Relaxed point defects in AgSbSiO5 (Pnna)

Each is one defect in a periodic cell, named by the atoms that it adds and removes. Nearby atoms may have rearranged, and its site needn't be the most stable one. Unless it was free, the lattice is the bulk crystal's, which may come from another functional.

One interstitial O atom (Ag16O81Sb16Si16, charge -2), loosely relaxed in r2SCAN:
129
Lattice="0 10.7609 -6.2761 0 10.7609 6.2761 12.7549 0 0" pbc="T T T"
Sb 6.214 10.705 -6.176
O 4.298 10.613 -5.753
O 1.761 10.847 -5.81
Si 9.437 10.861 -5.75
O 12.436 9.241 -5.004
O 9.508 12.251 -4.884
O 12.326 11.991 -4.85
O 6.404 12.109 -4.824
O 6.568 9.426 -4.701
O 9.378 9.638 -4.653
Si 5.447 13.424 -4.657
Sb 8.072 8.131 -4.584
O 1.775 8.354 -3.566
O 4.378 13.205 -3.462
Ag 1.715 11.889 -3.445
Ag 4.66 9.56 -3.306
Sb 6.475 5.34 -2.973
Ag 10.944 9.69 -2.88
Ag 8.031 11.918 -2.87
O 10.91 13.229 -2.854
O 8.206 8.377 -2.673
Si 3.246 16.211 -2.696
O 10.909 16.166 -2.689
O 8.411 5.233 -2.599
Si 3.277 5.441 -2.604
O 10.965 5.457 -2.65
O 8.414 15.916 -2.461
O 0.317 14.618 -1.933
O 3.156 17.631 -1.911
O 0.3 3.887 -1.85
O 6.087 14.824 -1.85
O 0.321 17.392 -1.768
O 6.307 17.488 -1.792
O 0.394 6.626 -1.735
O 3.19 6.812 -1.705
Sb 1.683 8.11 -1.654
Si 11.984 13.439 -1.664
O 6.156 3.979 -1.592
O 3.32 4.177 -1.57
O 6.297 6.732 -1.612
O 3.018 9.607 -1.601
Sb 4.641 13.534 -1.567
O 3.285 15.006 -1.58
Sb 4.647 2.682 -1.539
O 0.21 9.419 -1.538
O 5.942 12.033 -1.49
Si 7.127 18.846 -1.455
Si 7.223 8.063 -1.431
O 0.147 12.112 -1.442
O 3.147 12.225 -1.373
O 6.121 9.253 -1.233
O 10.753 10.645 -0.558
O 8.208 10.948 -0.58
Si 3.114 10.838 -0.512
Ag 8.951 15.321 -0.48
O 10.994 2.986 -0.412
O 11.058 13.813 -0.402
Ag 11.035 17.343 -0.383
Ag 8.096 4.344 -0.181
Ag 11.27 5.811 -0.195
O 8.267 7.884 -0.217
O 8.17 18.619 -0.231
Sb 12.658 10.71 -0.074
Sb 6.31 10.789 -0.002
Ag 6.159 16.145 0.065
Ag 1.724 15.036 0.185
O 1.768 18.584 0.247
Ag 1.926 4.134 0.337
Ag 4.511 7.013 0.345
O 1.848 7.877 0.266
O 4.453 2.901 0.372
O 4.64 13.865 0.357
O 4.395 10.667 0.455
O 1.81 10.819 0.458
Si 9.477 10.854 0.453
O 12.425 9.232 1.183
O 6.555 12.243 1.294
O 9.601 12.249 1.286
O 12.419 12.004 1.381
Sb 11.053 2.749 1.511
O 9.895 4.357 1.499
Si 0.756 8.058 1.452
O 6.703 9.632 1.497
Sb 11.105 13.462 1.507
Si 0.767 18.801 1.489
O 12.609 3.982 1.609
O 8.035 5.913 1.641
O 9.33 9.679 1.553
Si 5.593 13.497 1.615
O 9.802 15 1.561
O 12.625 6.706 1.655
Sb 8.043 8.099 1.691
O 12.61 14.765 1.657
O 12.59 17.483 1.728
O 6.533 3.854 1.777
O 9.571 17.582 1.771
O 6.142 7.243 1.944
O 6.655 14.694 1.942
O 6.785 17.424 1.875
O 9.826 7.223 2.256
O 1.959 5.255 2.591
O 4.521 5.403 2.601
Si 9.509 5.587 2.605
O 2.026 16.052 2.643
O 1.676 8.448 2.715
Si 9.66 16.211 2.662
O 4.558 13.219 2.821
O 4.602 16.234 2.767
Ag 4.661 8.837 2.909
Ag 1.612 11.504 2.905
Sb 6.5 5.436 2.958
Sb 0.04 5.32 3.057
Sb 0.116 16.09 3.093
Ag 7.685 11.187 3.266
O 10.971 13.243 3.406
Ag 10.988 8.746 3.48
O 8.044 8.602 3.596
Sb 1.651 8.091 4.622
Si 11.99 13.429 4.635
O 2.946 9.585 4.678
O 0.116 9.371 4.789
O 3.151 12.141 4.831
O 5.944 11.964 4.888
O 0.145 12.101 4.878
O 5.99 9.206 5.137
O 10.696 10.655 5.805
Si 3.062 10.803 5.763
O 8.116 10.83 5.87
Sb 12.606 10.702 6.237

One interstitial O atom (Ag16O81Sb16Si16, charge -1, atomic moments summing to 0.9 μB), loosely relaxed in r2SCAN:
129
Lattice="0 10.7609 -6.2761 0 10.7609 6.2761 12.7549 0 0" pbc="T T T"
Sb 6.217 10.697 -6.163
O 1.754 10.837 -5.789
Si 9.438 10.865 -5.753
O 4.302 10.603 -5.726
O 12.437 9.225 -5.013
O 12.302 11.98 -4.853
O 9.497 12.26 -4.898
O 6.424 12.075 -4.788
O 6.56 9.389 -4.711
Sb 8.095 8.145 -4.599
O 9.379 9.657 -4.634
Si 5.504 13.41 -4.602
O 1.781 8.357 -3.564
Ag 1.66 11.725 -3.423
O 4.405 13.23 -3.434
Ag 4.606 9.556 -3.338
Sb 6.461 5.343 -3.014
Ag 10.997 9.698 -2.905
Ag 8.082 11.89 -2.857
O 10.899 13.237 -2.861
O 8.389 5.235 -2.667
O 10.959 5.453 -2.661
O 8.172 8.338 -2.691
Si 3.245 16.211 -2.701
O 10.901 16.179 -2.718
Si 3.285 5.445 -2.595
O 8.415 15.968 -2.467
O 0.315 14.614 -1.947
O 3.175 17.644 -1.935
O 0.299 3.882 -1.844
O 0.335 17.391 -1.771
O 6.223 3.941 -1.673
O 0.392 6.62 -1.732
O 6.252 6.74 -1.673
O 3.195 6.813 -1.697
Sb 1.684 8.099 -1.65
Si 11.989 13.429 -1.679
O 6.063 14.887 -1.696
O 6.329 17.451 -1.655
O 3.016 9.591 -1.591
O 3.269 15.014 -1.575
Sb 4.672 2.686 -1.507
O 3.37 4.194 -1.543
Si 7.174 8.067 -1.452
O 0.211 9.411 -1.538
O 0.136 12.093 -1.457
O 5.936 12.069 -1.469
Sb 4.587 13.522 -1.538
O 3.118 12.198 -1.393
Si 7.146 18.869 -1.435
O 6.091 9.272 -1.258
O 10.741 10.635 -0.558
O 8.193 10.947 -0.585
Ag 9.148 15.336 -0.568
Si 3.098 10.825 -0.508
O 10.986 2.981 -0.419
O 11.072 13.796 -0.408
Ag 11.095 17.477 -0.372
Ag 8.059 4.312 -0.172
Ag 11.287 5.819 -0.196
O 8.193 7.873 -0.225
O 8.217 18.642 -0.24
Sb 12.648 10.701 -0.076
Sb 6.297 10.795 -0.009
Ag 6.368 16.124 0.027
Ag 1.693 15.04 0.183
O 1.784 18.581 0.244
Ag 1.868 4.172 0.287
O 1.86 7.87 0.274
O 4.587 2.983 0.397
Ag 4.464 7.063 0.424
Si 9.466 10.861 0.448
O 4.534 13.815 0.38
O 4.384 10.676 0.459
O 1.797 10.806 0.462
O 12.42 9.223 1.182
O 6.535 12.249 1.302
O 9.592 12.256 1.279
O 12.406 11.989 1.38
Sb 11.044 2.752 1.503
O 9.866 4.352 1.48
Si 0.763 8.06 1.456
O 6.674 9.623 1.488
Sb 11.109 13.456 1.505
O 9.818 15.011 1.528
Si 0.781 18.795 1.486
O 12.592 3.994 1.595
O 7.999 5.911 1.618
O 9.302 9.69 1.554
Si 5.536 13.478 1.598
O 12.631 6.712 1.662
Sb 8.03 8.106 1.681
O 12.615 14.755 1.661
O 12.607 17.476 1.727
O 6.564 14.766 1.777
O 6.801 17.378 1.754
O 9.586 17.598 1.755
O 6.628 3.781 1.962
O 6.131 7.267 2.073
O 9.81 7.227 2.201
O 1.966 5.26 2.579
O 4.549 5.37 2.623
Si 9.507 5.598 2.568
Si 9.67 16.217 2.632
O 1.683 8.469 2.716
O 2.029 16.037 2.665
O 4.594 16.247 2.748
Ag 4.638 8.957 2.917
Ag 1.543 11.411 2.928
O 4.572 13.227 2.855
Sb 6.513 5.452 2.984
Sb 0.04 5.32 3.052
Sb 0.116 16.08 3.095
Ag 7.688 11.196 3.263
Ag 10.993 8.763 3.442
O 10.965 13.24 3.402
O 8.038 8.576 3.593
Sb 1.663 8.094 4.62
Si 11.985 13.424 4.633
O 2.944 9.614 4.682
O 0.12 9.367 4.786
O 5.951 11.955 4.906
O 0.142 12.094 4.878
O 3.165 12.18 4.91
O 5.988 9.202 5.138
O 10.692 10.638 5.799
Si 3.062 10.813 5.792
O 8.114 10.812 5.871
Sb 12.601 10.696 6.236

One interstitial Ag atom (Ag17O80Sb16Si16, charge +1), loosely relaxed in r2SCAN:
129
Lattice="0 10.7609 -6.2761 0 10.7609 6.2761 12.7549 0 0" pbc="T T T"
Si 9.592 10.753 -5.835
O 1.93 10.898 -5.762
O 4.499 10.672 -5.744
O 12.562 9.37 -4.928
O 9.658 12.061 -4.854
O 12.48 12.07 -4.859
O 6.63 12.182 -4.933
O 6.707 9.476 -4.821
O 9.514 9.475 -4.821
Si 0.834 8.122 -4.695
Si 5.617 13.426 -4.668
Sb 11.079 13.437 -4.71
O 1.83 8.397 -3.454
O 4.577 13.156 -3.464
Ag 4.688 9.899 -3.33
Ag 1.744 11.605 -3.343
Sb 6.374 16.137 -3.115
Sb 12.752 16.146 -3.011
Ag 11.006 9.908 -2.909
Ag 8.231 11.636 -2.9
O 8.233 8.35 -2.811
O 10.981 13.104 -2.811
O 8.345 5.312 -2.677
Si 3.237 5.386 -2.659
O 10.89 5.485 -2.714
O 8.28 16.036 -2.625
Si 3.204 16.132 -2.56
O 10.83 16.261 -2.59
O 0.254 3.904 -1.959
O 0.373 6.638 -1.774
O 6.198 6.817 -1.842
O 6.161 17.577 -1.799
O 6.169 4.079 -1.676
O 3.154 6.69 -1.667
O 0.201 14.678 -1.747
O 6.09 14.839 -1.663
O 3.358 4.12 -1.623
Sb 1.731 8.071 -1.557
Si 7.197 8.079 -1.604
Si 11.973 13.39 -1.568
O 3.279 14.82 -1.593
O 0.341 17.422 -1.569
O 3.143 17.433 -1.583
O 6.097 12.028 -1.457
Sb 4.706 13.432 -1.548
Sb 1.738 18.843 -1.532
O 0.336 9.447 -1.412
O 3.152 9.44 -1.401
O 3.294 12.029 -1.448
O 6.186 9.325 -1.335
O 0.254 12.15 -1.333
Ag 10.058 6.19 -0.627
O 10.882 10.616 -0.514
O 8.317 10.843 -0.535
O 11.049 3.022 -0.351
O 8.201 7.767 -0.361
Si 3.219 10.754 -0.431
O 10.921 13.609 -0.367
O 8.195 18.596 -0.36
Ag 8.112 15.072 -0.266
Ag 11.019 17.319 -0.255
Ag 8.024 4.101 -0.165
Ag 0.038 5.372 0.006
Sb 0.029 10.743 0.029
Sb 6.412 10.759 0.006
Ag 4.78 6.65 0.171
Ag 1.789 14.958 0.262
Ag 4.687 17.229 0.274
O 4.614 2.972 0.361
O 1.754 7.722 0.359
O 4.617 13.674 0.362
O 1.884 18.66 0.377
Si 9.593 10.725 0.468
Ag 2.767 4.537 0.646
O 4.508 10.651 0.554
O 1.938 10.856 0.563
O 12.58 9.347 1.401
O 6.688 9.439 1.429
O 6.653 12.17 1.35
O 9.498 9.424 1.454
O 9.671 12.003 1.487
O 12.482 12.051 1.462
Sb 11.069 13.426 1.542
Sb 8.098 18.835 1.549
O 9.455 6.621 1.626
Si 0.814 8.075 1.635
Sb 8.07 8.052 1.573
Si 5.646 13.432 1.58
O 9.66 14.831 1.597
O 12.462 14.851 1.581
O 9.522 17.444 1.594
O 9.651 4.05 1.683
O 6.64 6.67 1.681
O 6.708 17.435 1.666
O 6.605 3.936 1.843
O 12.432 4.112 1.786
O 6.649 14.699 1.8
O 12.6 17.597 1.759
O 12.551 6.848 1.971
O 1.976 16.008 2.599
Si 9.598 16.136 2.568
O 4.524 16.237 2.632
O 1.913 5.263 2.723
O 4.458 5.447 2.684
Si 9.569 5.359 2.669
O 1.883 8.318 2.824
O 4.622 13.189 2.805
Ag 4.567 9.831 2.885
Ag 1.824 11.687 2.916
Sb 0.055 16.128 3.023
Sb 6.429 16.134 3.121
Ag 10.999 9.833 3.365
Ag 8.269 11.678 3.406
O 8.193 8.318 3.47
O 10.927 13.186 3.462
Si 7.168 8.079 4.696
Si 11.995 13.433 4.651
Sb 4.741 13.454 4.701
O 0.326 9.458 4.823
O 3.139 9.5 4.798
O 3.314 12.078 4.817
O 6.13 12.076 4.849
O 6.167 9.348 4.92
O 0.231 12.164 4.883
O 10.874 10.656 5.726
O 8.307 10.86 5.73
Si 3.22 10.782 5.811
Sb 0.029 10.769 6.254
Sb 6.402 10.755 6.272

One interstitial Ag atom (Ag17O80Sb16Si16, charge +2, atomic moments summing to 0.9 μB), loosely relaxed in r2SCAN:
129
Lattice="0 10.7609 -6.2761 0 10.7609 6.2761 12.7549 0 0" pbc="T T T"
Si 9.59 10.737 -5.827
O 1.931 10.889 -5.752
O 4.499 10.661 -5.748
O 12.544 9.368 -4.93
O 6.635 12.168 -4.921
O 9.527 9.445 -4.832
O 6.71 9.47 -4.823
O 9.649 12.023 -4.812
O 12.481 12.08 -4.845
Si 0.805 8.117 -4.699
Si 5.628 13.417 -4.663
Sb 11.043 13.405 -4.706
O 1.812 8.353 -3.462
O 4.582 13.167 -3.458
Ag 1.802 11.665 -3.36
Ag 4.72 9.924 -3.341
Sb 6.387 16.137 -3.12
Sb 0.013 16.136 -3.047
Ag 10.957 9.857 -2.894
Ag 8.156 11.606 -2.904
O 8.233 8.343 -2.812
O 10.996 13.152 -2.805
O 8.343 5.299 -2.678
O 10.881 5.493 -2.702
O 10.86 16.268 -2.655
Si 3.239 5.383 -2.635
O 8.296 16.048 -2.638
Si 3.214 16.14 -2.557
O 6.194 6.822 -1.843
O 0.237 14.677 -1.79
O 6.166 17.579 -1.808
O 0.171 4.02 -1.74
O 6.156 4.077 -1.674
O 0.361 6.63 -1.682
O 3.155 6.697 -1.659
O 6.102 14.846 -1.659
O 0.28 17.485 -1.673
Sb 4.74 2.684 -1.562
O 3.346 4.114 -1.601
Sb 1.769 8.105 -1.562
Si 7.186 8.09 -1.608
Si 12.001 13.395 -1.567
O 3.285 14.833 -1.586
O 3.112 17.443 -1.592
Sb 4.713 13.443 -1.543
Sb 1.728 18.862 -1.546
O 0.333 9.433 -1.424
O 3.164 9.482 -1.448
O 6.097 12.036 -1.45
O 3.282 12.062 -1.439
O 6.179 9.339 -1.347
O 0.267 12.148 -1.336
Ag 9.992 6.196 -0.669
O 10.879 10.621 -0.519
O 8.314 10.853 -0.526
O 8.188 7.794 -0.362
Si 3.221 10.773 -0.441
O 10.98 13.645 -0.35
O 8.2 18.588 -0.362
O 10.974 2.988 -0.333
Ag 11.027 17.431 -0.271
Ag 8.007 4.072 -0.168
Ag 8.062 15.026 -0.232
Ag 0.031 5.374 0.004
Sb 0.025 10.733 0.019
Sb 6.41 10.759 0.009
Sb 6.403 21.512 -0.003
Ag 4.802 6.681 0.175
Ag 4.737 17.245 0.242
O 1.836 7.758 0.341
Ag 1.787 14.848 0.282
O 4.625 2.952 0.366
O 4.613 13.681 0.367
O 1.824 18.623 0.358
O 4.503 10.657 0.549
Si 9.592 10.727 0.47
O 1.933 10.838 0.55
Ag 2.825 4.55 0.677
O 12.567 9.304 1.366
O 6.682 9.443 1.436
O 6.647 12.17 1.357
O 9.503 9.431 1.462
O 9.68 12.004 1.493
O 12.483 12.022 1.469
Sb 8.095 18.826 1.547
O 9.463 6.63 1.604
Si 0.846 8.077 1.577
Sb 8.068 8.062 1.566
Si 5.639 13.432 1.587
Sb 11.081 13.407 1.554
O 9.694 14.823 1.605
O 9.519 17.432 1.59
O 9.653 4.046 1.67
O 12.449 4.119 1.691
O 6.653 6.67 1.68
O 12.637 6.732 1.749
O 12.527 14.787 1.681
O 6.703 17.426 1.668
O 6.614 3.929 1.847
O 6.65 14.692 1.814
O 12.566 17.597 1.799
Si 9.569 5.364 2.642
Si 9.594 16.128 2.565
O 4.512 16.221 2.644
O 1.926 5.256 2.71
O 4.466 5.452 2.688
O 1.948 16.002 2.661
O 1.85 8.293 2.81
O 4.611 13.184 2.81
Ag 4.604 9.856 2.898
Ag 1.857 11.685 2.897
Sb 0.04 16.137 3.055
Sb 6.422 16.132 3.128
Ag 10.964 9.832 3.381
Ag 8.211 11.651 3.389
O 8.204 8.321 3.469
O 10.966 13.213 3.473
Si 7.176 8.078 4.694
Si 11.967 13.433 4.708
O 0.324 9.486 4.814
O 3.13 9.501 4.793
O 3.305 12.075 4.815
O 6.128 12.066 4.845
O 6.173 9.344 4.919
O 0.248 12.208 4.918
O 10.878 10.676 5.735
O 8.309 10.857 5.735
Si 3.219 10.781 5.812
Sb 0.033 10.779 6.264

One interstitial Si atom (Ag16O80Sb16Si17, charge +4), loosely relaxed in r2SCAN:
129
Lattice="0 10.7609 -6.2761 0 10.7609 6.2761 12.7549 0 0" pbc="T T T"
O 4.47 10.792 -5.784
Si 9.474 10.785 -5.847
O 1.861 10.893 -5.792
O 6.849 12.42 -5.143
O 12.523 9.285 -5.011
O 9.371 12.338 -5.014
O 6.668 9.589 -4.867
O 12.357 11.954 -4.85
O 9.397 9.698 -4.666
Si 5.575 13.478 -4.689
Sb 8.106 8.149 -4.621
Ag 3.873 9.875 -3.682
O 1.8 8.426 -3.508
O 4.75 13.032 -3.427
Ag 1.44 11.381 -3.251
Sb 0.11 5.36 -3.12
Sb 6.497 5.408 -3.132
Ag 6.522 10.753 -2.995
Sb 6.439 16.207 -2.984
O 10.952 13.181 -2.899
Ag 11.028 9.559 -2.846
O 10.927 16.076 -2.787
O 8.42 5.236 -2.666
O 8.038 8.544 -2.729
Si 3.26 16.125 -2.697
Si 3.297 5.487 -2.634
O 10.962 5.502 -2.615
O 8.348 16.004 -2.565
O 0.3 14.637 -1.975
O 0.262 3.918 -1.788
O 6.301 3.996 -1.686
O 0.4 6.655 -1.662
O 6.261 6.735 -1.72
O 3.216 6.836 -1.724
Si 11.984 13.447 -1.653
O 6.193 14.727 -1.738
O 3.331 14.863 -1.663
O 0.363 17.384 -1.73
O 3.178 17.456 -1.745
Sb 4.707 2.763 -1.557
Sb 1.715 8.113 -1.577
O 6.241 17.495 -1.581
O 3.44 4.27 -1.549
Si 7.158 8.07 -1.451
O 0.254 9.453 -1.459
O 3.048 9.596 -1.525
Sb 4.7 13.446 -1.496
Si 7.226 18.796 -1.497
O 0.168 12.147 -1.376
O 3.24 12.154 -1.373
O 6.006 11.978 -1.273
Ag 8.478 3.594 -1.063
O 6.057 9.213 -1.07
O 10.795 10.639 -0.464
O 10.837 3.023 -0.39
Si 3.148 10.823 -0.44
O 8.194 10.793 -0.36
O 11.026 13.825 -0.412
Ag 11.091 6.712 -0.305
O 8.25 7.829 -0.283
O 8.248 18.752 -0.251
Ag 8.082 15.021 -0.162
Ag 11.414 16.631 -0.13
Sb 12.697 10.756 0.011
Ag 1.832 4.591 0.167
Sb 6.335 10.69 0.211
Ag 1.748 14.922 0.201
Ag 4.71 6.681 0.263
O 1.894 7.873 0.33
O 1.865 18.561 0.316
O 4.65 3.066 0.37
O 4.635 13.842 0.383
Ag 4.198 16.924 0.383
Si 9.527 10.785 0.543
O 1.845 10.887 0.524
O 4.389 10.642 0.611
Si 8.172 2.785 1.327
O 12.538 9.307 1.321
O 9.618 12.174 1.425
Sb 11.225 2.727 1.512
O 12.498 4.154 1.518
Si 0.849 8.096 1.542
O 12.427 12.073 1.451
O 6.521 12.167 1.485
Sb 11.085 13.509 1.509
O 9.82 15.071 1.52
Si 0.813 18.823 1.529
O 9.516 6.629 1.631
Sb 8.095 8.075 1.627
O 6.647 9.404 1.643
O 9.472 9.53 1.617
Si 5.602 13.503 1.628
O 9.409 3.918 1.715
O 12.581 14.822 1.683
O 6.79 17.472 1.725
O 6.72 6.611 1.758
O 12.621 6.808 1.754
O 6.688 14.705 1.849
O 12.625 17.531 1.804
O 6.883 3.781 1.879
O 9.61 17.684 1.85
O 2.004 5.253 2.549
O 4.597 5.327 2.626
O 4.583 16.281 2.641
Si 9.705 16.272 2.637
Si 9.561 5.407 2.671
Ag 4.048 9.844 2.717
O 2.016 16.039 2.67
O 1.857 8.36 2.781
Ag 1.72 11.92 2.849
O 4.524 13.34 2.824
Sb 0.097 5.378 3.057
Ag 8.128 11.83 3.301
Ag 11.061 9.5 3.353
O 10.877 13.327 3.442
O 8.259 8.164 3.548
Sb 1.726 8.064 4.682
Si 11.931 13.481 4.655
O 6.142 9.259 4.848
O 0.257 9.413 4.772
O 3.082 9.551 4.793
O 6.047 12.067 4.794
O 3.236 12.197 4.837
O 0.109 12.178 4.923
O 8.246 10.901 5.66
O 10.789 10.722 5.805
Si 3.145 10.862 5.768
Sb 6.335 10.675 6.101
Sb 12.715 10.703 6.208

One interstitial Sb atom (Ag16O80Sb17Si16, charge +3), loosely relaxed in r2SCAN:
129
Lattice="0 10.7609 -6.2761 0 10.7609 6.2761 12.7549 0 0" pbc="T T T"
Si 9.603 10.765 -5.866
O 4.532 10.722 -5.797
O 1.949 10.832 -5.765
O 6.746 12.343 -5.172
O 12.549 9.269 -5.041
O 9.594 12.254 -5.019
O 6.774 9.573 -4.914
O 9.517 9.598 -4.761
O 12.483 11.91 -4.789
Sb 8.155 8.102 -4.716
Sb 11.317 13.43 -4.66
Si 5.588 13.46 -4.697
Ag 3.98 9.848 -3.645
O 1.829 8.399 -3.513
O 4.697 13.05 -3.452
Ag 1.62 11.574 -3.232
Ag 6.704 10.829 -3.078
Sb 0.123 16.147 -3.116
Sb 6.497 16.128 -2.979
Ag 11.074 9.673 -2.872
O 8.184 8.471 -2.809
O 11.065 13.14 -2.798
O 8.303 5.329 -2.731
Si 3.22 5.423 -2.664
O 10.889 5.492 -2.659
O 10.961 16.171 -2.677
O 8.404 15.961 -2.577
Si 3.286 16.112 -2.606
O 6.184 6.874 -1.976
O 0.253 3.969 -1.798
O 6.058 4.152 -1.778
O 0.311 14.703 -1.801
O 0.296 6.71 -1.721
O 3.118 6.716 -1.676
O 6.173 14.743 -1.659
O 0.366 17.447 -1.674
O 3.199 17.435 -1.652
O 6.289 17.535 -1.686
Sb 4.677 2.748 -1.591
Si 12.004 2.711 -1.566
O 3.284 4.145 -1.643
Sb 1.692 8.089 -1.598
Si 7.195 8.087 -1.578
O 3.339 14.806 -1.645
O 0.314 9.489 -1.456
O 3.114 9.473 -1.492
O 3.302 12.027 -1.451
Sb 4.72 13.394 -1.52
Si 12.047 13.453 -1.536
O 6.09 12.007 -1.309
O 0.303 12.2 -1.279
O 6.173 9.291 -1.202
Si 3.217 10.737 -0.454
O 10.892 10.664 -0.502
O 8.29 10.805 -0.413
O 11.023 2.994 -0.28
Ag 11.082 6.616 -0.302
O 8.182 7.699 -0.347
O 11.009 13.706 -0.336
O 8.322 18.769 -0.35
Ag 8.209 14.844 -0.222
Ag 11.103 17.234 -0.231
Ag 6.26 5.553 -0.046
Sb 0.026 10.759 0.037
Sb 6.423 10.699 0.14
Ag 1.731 4.234 0.152
O 4.639 3.078 0.349
O 1.839 7.812 0.325
Ag 1.798 14.951 0.295
O 1.91 18.589 0.325
O 4.557 13.676 0.369
Sb 8.359 2.984 0.457
Si 9.614 10.745 0.496
O 1.936 10.83 0.54
Ag 4.058 17.052 0.475
O 4.479 10.585 0.57
Ag 3.692 6.357 0.666
O 12.571 9.305 1.345
O 6.57 12.151 1.45
O 9.587 9.421 1.475
O 9.696 12.046 1.493
O 12.497 12.04 1.502
Si 0.836 18.815 1.523
O 9.554 6.597 1.613
Sb 8.169 8.047 1.567
Si 0.832 8.066 1.576
O 6.743 9.397 1.56
Si 5.58 13.439 1.593
Sb 11.103 13.448 1.584
O 9.716 14.873 1.619
O 6.743 17.501 1.577
O 9.583 17.506 1.644
O 9.689 3.973 1.738
O 12.643 4.07 1.685
O 6.598 14.7 1.75
O 12.538 14.804 1.696
O 6.797 6.588 1.787
O 12.619 6.781 1.812
O 12.613 17.544 1.755
O 6.777 3.834 1.881
O 2.031 5.294 2.641
O 1.942 16.061 2.622
Si 9.615 16.174 2.611
O 4.486 16.292 2.585
O 4.598 5.388 2.685
Si 9.645 5.383 2.682
Ag 4.146 9.87 2.711
O 1.908 8.304 2.771
O 4.517 13.238 2.795
Ag 1.778 11.877 2.872
Sb 6.437 16.191 2.996
Sb 0.031 16.139 3.117
Ag 8.19 11.723 3.284
Ag 11.014 9.695 3.367
O 8.328 8.208 3.477
O 10.964 13.21 3.512
Sb 1.767 8.074 4.686
Si 7.276 8.063 4.696
O 0.364 9.472 4.742
O 6.245 9.332 4.798
O 3.166 9.506 4.774
O 3.267 12.129 4.84
O 6.089 12.119 4.775
O 0.261 12.224 4.992
O 10.893 10.67 5.727
O 8.333 11.013 5.69
Si 3.214 10.799 5.775
Sb 6.405 10.728 6.102
Sb 0.055 10.711 6.22

O in place of one Ag atom (Ag15O81Sb16Si16, charge +1, atomic moments summing to 1.8 μB), loosely relaxed in r2SCAN:
128
Lattice="0 10.7609 -6.2761 0 10.7609 6.2761 12.7549 0 0" pbc="T T T"
O 4.47 10.653 -5.803
Si 9.58 10.735 -5.832
O 1.913 10.826 -5.844
O 6.634 12.217 -4.995
O 9.475 9.398 -4.935
O 12.623 9.412 -4.853
O 6.695 9.507 -4.859
O 9.664 12.008 -4.816
O 12.443 12.017 -4.828
Si 0.807 8.061 -4.671
Sb 10.999 13.444 -4.691
Ag 3.875 10.004 -3.673
O 1.826 8.347 -3.433
O 4.699 13.173 -3.448
Sb 6.325 5.404 -3.143
Sb 12.699 5.397 -3.125
Ag 0.025 10.768 -3.111
Sb 12.747 16.107 -3.115
Ag 7.859 11.276 -3.036
O 8.114 8.386 -2.829
O 10.979 13.13 -2.792
O 2.658 11.611 -2.716
Si 3.186 16.088 -2.658
Si 3.14 5.328 -2.644
O 8.232 5.282 -2.614
O 10.8 5.494 -2.606
O 8.27 16.103 -2.633
O 10.836 16.232 -2.603
O 6.087 17.646 -1.911
O 0.204 3.977 -1.789
O 6.125 6.836 -1.802
O 0.208 14.686 -1.758
O 3.202 4.015 -1.674
O 6.024 4.117 -1.679
O 0.224 6.705 -1.675
O 3.287 14.768 -1.692
Si 11.964 2.711 -1.552
O 3.052 6.583 -1.594
Si 7.137 8.101 -1.578
Sb 4.823 13.544 -1.575
O 6.137 14.957 -1.648
O 3.096 17.343 -1.602
O 0.305 17.371 -1.628
Sb 1.688 7.994 -1.521
O 3.283 11.922 -1.505
Si 11.942 13.441 -1.546
Sb 1.706 18.768 -1.549
O 3.161 9.332 -1.389
O 0.37 9.502 -1.393
O 6.065 12.047 -1.423
O 6.156 9.364 -1.29
O 0.175 12.122 -1.35
O 8.297 10.877 -0.462
O 8.18 7.809 -0.366
Si 3.194 10.577 -0.372
O 10.881 10.675 -0.419
O 8.107 18.45 -0.361
O 10.962 2.949 -0.316
Ag 10.895 6.425 -0.28
O 10.939 13.691 -0.317
Ag 8.077 4.526 -0.231
Ag 8.186 15.404 -0.22
Ag 10.905 17.099 -0.248
Sb 6.405 10.768 0.041
Sb 12.735 10.751 0.118
Ag 4.71 6.342 0.183
Ag 1.608 15.336 0.189
Ag 4.742 17.23 0.193
O 4.56 2.93 0.347
Ag 1.719 4.234 0.283
O 4.539 13.63 0.32
O 1.761 7.807 0.381
O 1.813 18.56 0.377
Si 9.577 10.763 0.523
O 1.91 10.87 0.54
O 4.484 10.665 0.558
O 12.543 9.329 1.43
O 6.592 12.203 1.369
Si 5.626 2.706 1.543
Sb 8.08 8.073 1.547
O 6.679 9.472 1.495
O 9.497 9.451 1.497
O 9.663 12.037 1.548
O 12.529 12.141 1.475
Sb 8.056 18.838 1.542
O 6.67 6.684 1.624
O 9.49 6.663 1.635
Si 0.762 8.034 1.627
Si 5.57 13.457 1.57
Sb 11.035 13.464 1.598
O 9.432 17.398 1.649
O 12.438 4.042 1.719
O 9.616 4.081 1.689
O 9.605 14.831 1.689
O 12.399 14.894 1.683
O 6.619 17.463 1.684
O 6.603 3.992 1.765
O 12.504 6.784 1.845
O 6.536 14.751 1.772
O 12.518 17.607 1.822
O 1.892 5.234 2.645
O 4.459 5.461 2.618
O 1.852 16.056 2.641
O 4.416 16.251 2.649
Si 9.562 5.392 2.662
Si 9.518 16.133 2.677
O 1.819 8.245 2.825
O 4.537 13.218 2.783
Ag 4.7 9.598 2.928
Ag 1.758 12.107 2.891
Sb 6.374 5.423 3.094
Ag 8.142 11.823 3.397
O 8.217 8.306 3.467
Ag 10.827 9.642 3.48
O 10.95 13.204 3.504
Si 7.163 8.072 4.67
O 3.285 12.013 4.735
Sb 4.671 13.446 4.702
O 0.279 9.382 4.842
O 3.134 9.394 4.785
O 6.079 12.066 4.792
O 6.191 9.358 4.909
O 0.239 12.22 4.945
O 10.876 10.64 5.724
Si 3.194 10.727 5.727
O 8.314 10.899 5.7
Sb 0.023 10.75 6.206
Sb 6.414 10.781 6.24
